Relaxed structures from a DFT study of SiHMe3 adsorbed on bare Si0.5Ge0.5(100), with buckled dimers (p(2×2))

They can include metastable forms and reference structures, such as a clean host or a free molecule. Learned potentials proposed many of the starting structures, and made any amorphous part.

A slab (C3Ge28H26Si29), relaxed in r2SCAN+rVV10 with the first 32 atoms held:
86
Lattice="11.0667 0 0 0 11.0667 0 0 0 31" pbc="T T F"
H 3.598 0.842 5.015
H 9.121 0.841 5.006
H 4.704 1.916 5.021
H 10.257 1.954 5.036
H 0.807 3.582 5.037
H 6.372 3.599 5.017
H 1.93 4.685 5.029
H 7.483 4.721 5.046
H 9.133 6.326 5.044
H 3.584 6.371 5
H 4.724 7.489 5.036
H 10.237 7.505 5.044
H 0.831 9.102 5.049
H 6.342 9.119 5.042
H 1.928 10.234 5.017
H 7.467 10.225 5.018
Ge 2.767 0 5.959
Ge 8.3 0 5.959
Si 0 2.767 5.959
Ge 5.533 2.767 5.959
Ge 2.767 5.533 5.959
Si 8.3 5.533 5.959
Si 0 8.3 5.959
Si 5.533 8.3 5.959
Si 1.383 1.383 7.343
Ge 6.917 1.383 7.343
Si 4.15 4.15 7.343
Ge 9.683 4.15 7.343
Si 1.383 6.917 7.343
Si 6.917 6.917 7.343
Ge 4.15 9.683 7.343
Ge 9.683 9.683 7.343
Si 2.711 2.825 8.672
Si 0.043 5.524 8.701
Ge 5.545 5.522 8.72
Ge 2.771 8.255 8.742
Si 8.241 8.325 8.688
Si 5.539 11.064 8.719
Ge 0.006 0.031 8.763
Ge 8.348 2.717 8.789
Ge 4.11 1.421 9.987
Ge 9.653 6.925 9.973
Si 1.431 9.695 10.047
Si 1.348 4.137 10.135
Si 6.962 4.156 10.052
Si 9.726 1.369 10.241
Ge 4.181 6.895 10.23
Ge 6.883 9.681 10.177
Ge 5.572 2.784 11.398
Si 8.293 5.551 11.354
Ge 0.007 8.325 11.381
Si 2.786 11.059 11.356
Si 0.043 2.747 11.575
Ge 2.738 5.468 11.619
Si 5.532 8.303 11.646
Ge 8.334 11.044 11.659
Si 1.492 1.318 12.841
Si 4.028 9.719 12.847
Ge 9.592 4.155 12.87
Si 7.017 6.874 12.852
Ge 6.927 1.508 12.995
Ge 4.062 3.952 13.04
Ge 1.432 7.043 12.997
Si 9.642 9.496 12.977
Si 6.176 4.826 13.624
Si 0.644 10.346 13.591
Si 10.384 6.245 13.65
Si 4.888 0.586 13.849
Ge 7.862 3.291 14.513
Ge 8.684 7.783 14.461
Ge 2.368 8.848 14.462
Ge 3.097 2.182 14.551
H 5.279 11.045 15.382
H 8.17 10.564 15.746
H 5.962 8.241 15.772
H 7.818 1.008 16.607
C 7.693 10.99 16.632
C 5.584 8.69 16.694
Si 5.908 10.512 16.728
H 4.519 8.472 16.776
H 6.11 8.211 17.526
H 8.223 10.598 17.505
H 3.874 0.139 17.937
H 5.063 1.448 17.901
C 4.937 0.37 18.01
H 5.279 0.087 19.01

A slab (C3Ge28H26Si29), relaxed in r2SCAN+rVV10 with the first 32 atoms held:
86
Lattice="11.0667 0 0 0 11.0667 0 0 0 31" pbc="T T F"
H 3.598 0.842 5.015
H 9.121 0.841 5.006
H 4.704 1.916 5.021
H 10.257 1.954 5.036
H 0.807 3.582 5.037
H 6.372 3.599 5.017
H 1.93 4.685 5.029
H 7.483 4.721 5.046
H 9.133 6.326 5.044
H 3.584 6.371 5
H 4.724 7.489 5.036
H 10.237 7.505 5.044
H 0.831 9.102 5.049
H 6.342 9.119 5.042
H 1.928 10.234 5.017
H 7.467 10.225 5.018
Ge 2.767 0 5.959
Ge 8.3 0 5.959
Si 0 2.767 5.959
Ge 5.533 2.767 5.959
Ge 2.767 5.533 5.959
Si 8.3 5.533 5.959
Si 0 8.3 5.959
Si 5.533 8.3 5.959
Si 1.383 1.383 7.343
Ge 6.917 1.383 7.343
Si 4.15 4.15 7.343
Ge 9.683 4.15 7.343
Si 1.383 6.917 7.343
Si 6.917 6.917 7.343
Ge 4.15 9.683 7.343
Ge 9.683 9.683 7.343
Si 2.71 2.827 8.673
Si 0.041 5.521 8.699
Ge 5.544 5.519 8.723
Ge 2.77 8.257 8.741
Si 8.243 8.324 8.688
Si 5.541 11.062 8.716
Ge 0.008 0.03 8.764
Ge 8.35 2.717 8.788
Ge 4.087 1.393 9.98
Ge 9.641 6.904 9.971
Si 1.352 4.148 10.137
Si 6.948 4.135 10.055
Si 1.407 9.669 10.051
Si 9.736 1.381 10.24
Ge 4.187 6.906 10.227
Ge 6.893 9.692 10.176
Ge 5.524 2.774 11.396
Si 8.269 5.539 11.355
Ge 11.027 8.315 11.379
Si 2.752 11.052 11.355
Si 0.047 2.765 11.579
Ge 2.719 5.512 11.619
Si 5.536 8.322 11.64
Ge 8.352 11.056 11.656
Si 1.508 1.338 12.831
Ge 9.615 4.203 12.866
Si 7.035 6.915 12.853
Si 4.044 9.741 12.854
Ge 6.979 1.533 13.017
Ge 4.075 4.015 13.027
Ge 1.452 7.111 13.009
Si 9.687 9.521 12.957
Si 4.854 0.708 13.627
Si 6.187 4.884 13.634
Si 10.399 6.308 13.637
Si 0.603 10.465 13.806
Ge 3.135 2.208 14.494
Ge 7.875 3.348 14.512
Ge 8.692 7.834 14.459
Ge 2.407 8.878 14.527
H 0.182 0.023 15.323
H 8.38 0.536 15.671
H 10.619 2.811 15.905
H 8.647 10.068 16.517
C 8.82 0.078 16.56
Si 10.621 0.477 16.699
C 11.006 2.286 16.782
H 1.014 2.464 16.847
H 8.291 0.483 17.428
H 10.522 2.72 17.662
H 0.303 9.434 17.729
C 0.473 10.495 17.92
H 1.547 10.683 17.876
H 0.129 10.717 18.935

A slab (C3Ge28H26Si29), relaxed in r2SCAN+rVV10 with the first 32 atoms held:
86
Lattice="11.0667 0 0 0 11.0667 0 0 0 31" pbc="T T F"
H 3.598 0.842 5.015
H 9.121 0.841 5.006
H 4.704 1.916 5.021
H 10.257 1.954 5.036
H 0.807 3.582 5.037
H 6.372 3.599 5.017
H 1.93 4.685 5.029
H 7.483 4.721 5.046
H 9.133 6.326 5.044
H 3.584 6.371 5
H 4.724 7.489 5.036
H 10.237 7.505 5.044
H 0.831 9.102 5.049
H 6.342 9.119 5.042
H 1.928 10.234 5.017
H 7.467 10.225 5.018
Ge 2.767 0 5.959
Ge 8.3 0 5.959
Si 0 2.767 5.959
Ge 5.533 2.767 5.959
Ge 2.767 5.533 5.959
Si 8.3 5.533 5.959
Si 0 8.3 5.959
Si 5.533 8.3 5.959
Si 1.383 1.383 7.343
Ge 6.917 1.383 7.343
Si 4.15 4.15 7.343
Ge 9.683 4.15 7.343
Si 1.383 6.917 7.343
Si 6.917 6.917 7.343
Ge 4.15 9.683 7.343
Ge 9.683 9.683 7.343
Si 2.711 2.828 8.674
Si 0.041 5.521 8.699
Ge 5.544 5.518 8.723
Ge 2.77 8.256 8.741
Si 8.243 8.324 8.688
Si 5.541 11.062 8.717
Ge 0.008 0.03 8.764
Ge 8.35 2.717 8.788
Ge 4.089 1.395 9.981
Ge 9.642 6.904 9.972
Si 1.353 4.149 10.138
Si 6.949 4.135 10.057
Si 1.407 9.669 10.05
Si 9.736 1.382 10.24
Ge 4.187 6.906 10.227
Ge 6.893 9.691 10.177
Ge 5.527 2.773 11.4
Si 8.271 5.539 11.355
Ge 11.028 8.316 11.379
Si 2.753 11.052 11.353
Si 0.047 2.767 11.579
Ge 2.719 5.513 11.621
Si 5.535 8.32 11.641
Ge 8.351 11.055 11.655
Si 1.508 1.338 12.826
Ge 9.616 4.204 12.868
Si 7.034 6.912 12.854
Si 4.043 9.742 12.854
Ge 6.982 1.53 13.022
Ge 4.076 4.015 13.03
Ge 1.451 7.113 13.011
Si 9.687 9.521 12.955
Si 4.854 0.709 13.627
Si 6.19 4.88 13.64
Si 10.398 6.311 13.639
Si 0.598 10.47 13.806
Ge 3.134 2.207 14.492
Ge 7.882 3.343 14.516
Ge 8.69 7.836 14.459
Ge 2.405 8.884 14.528
H 0.138 0.071 15.294
H 8.368 0.585 15.906
H 10.581 2.818 16.047
H 8.711 10.041 16.567
C 8.881 0.043 16.704
Si 10.685 0.454 16.735
C 11.048 2.265 16.865
H 1.054 2.463 16.853
H 0.462 9.385 17.63
H 8.425 0.349 17.651
H 1.702 10.64 17.718
H 10.629 2.651 17.8
C 0.636 10.44 17.843
H 0.375 10.625 18.889

A slab (C3Ge28H26Si29), relaxed in r2SCAN+rVV10 with the first 32 atoms held:
86
Lattice="11.0667 0 0 0 11.0667 0 0 0 31" pbc="T T F"
H 3.598 0.842 5.015
H 9.121 0.841 5.006
H 4.704 1.916 5.021
H 10.257 1.954 5.036
H 0.807 3.582 5.037
H 6.372 3.599 5.017
H 1.93 4.685 5.029
H 7.483 4.721 5.046
H 9.133 6.326 5.044
H 3.584 6.371 5
H 4.724 7.489 5.036
H 10.237 7.505 5.044
H 0.831 9.102 5.049
H 6.342 9.119 5.042
H 1.928 10.234 5.017
H 7.467 10.225 5.018
Ge 2.767 0 5.959
Ge 8.3 0 5.959
Si 0 2.767 5.959
Ge 5.533 2.767 5.959
Ge 2.767 5.533 5.959
Si 8.3 5.533 5.959
Si 0 8.3 5.959
Si 5.533 8.3 5.959
Si 1.383 1.383 7.343
Ge 6.917 1.383 7.343
Si 4.15 4.15 7.343
Ge 9.683 4.15 7.343
Si 1.383 6.917 7.343
Si 6.917 6.917 7.343
Ge 4.15 9.683 7.343
Ge 9.683 9.683 7.343
Si 2.711 2.827 8.673
Si 0.043 5.525 8.702
Ge 5.545 5.516 8.724
Ge 2.773 8.255 8.742
Si 8.242 8.325 8.688
Si 5.539 11.056 8.714
Ge 0.006 0.033 8.764
Ge 8.348 2.72 8.788
Ge 4.09 1.389 9.976
Ge 9.63 6.901 9.974
Si 1.408 9.672 10.047
Si 6.941 4.127 10.06
Si 1.357 4.152 10.139
Si 9.736 1.386 10.238
Ge 4.189 6.904 10.229
Ge 6.892 9.69 10.177
Ge 5.507 2.763 11.392
Si 8.26 5.539 11.357
Ge 11.036 8.317 11.38
Si 2.753 11.048 11.357
Ge 8.336 0.006 11.649
Si 0.038 2.782 11.576
Ge 2.739 5.497 11.627
Si 5.546 8.31 11.646
Si 1.503 1.368 12.839
Si 4.059 9.743 12.845
Ge 9.601 4.205 12.875
Si 7.045 6.899 12.854
Ge 6.987 1.556 13.027
Ge 4.126 3.998 12.999
Ge 1.444 7.089 13.001
Si 9.653 9.539 12.973
Si 4.868 0.714 13.621
Si 10.387 6.308 13.645
Si 0.649 10.406 13.595
Si 6.158 4.953 13.847
Ge 3.153 2.215 14.497
Ge 8.683 7.842 14.462
Ge 2.371 8.908 14.466
Ge 7.918 3.319 14.572
H 5.776 5.559 15.381
H 2.88 6.075 15.617
H 5.12 8.361 15.818
H 3.147 4.554 16.489
C 3.301 5.635 16.524
Si 5.091 6.064 16.71
C 5.461 7.878 16.737
H 6.529 8.066 16.85
H 2.739 6.039 17.371
H 4.927 8.348 17.568
H 5.819 4.003 17.852
C 5.978 5.072 18.002
H 7.052 5.265 17.98
H 5.604 5.336 18.995
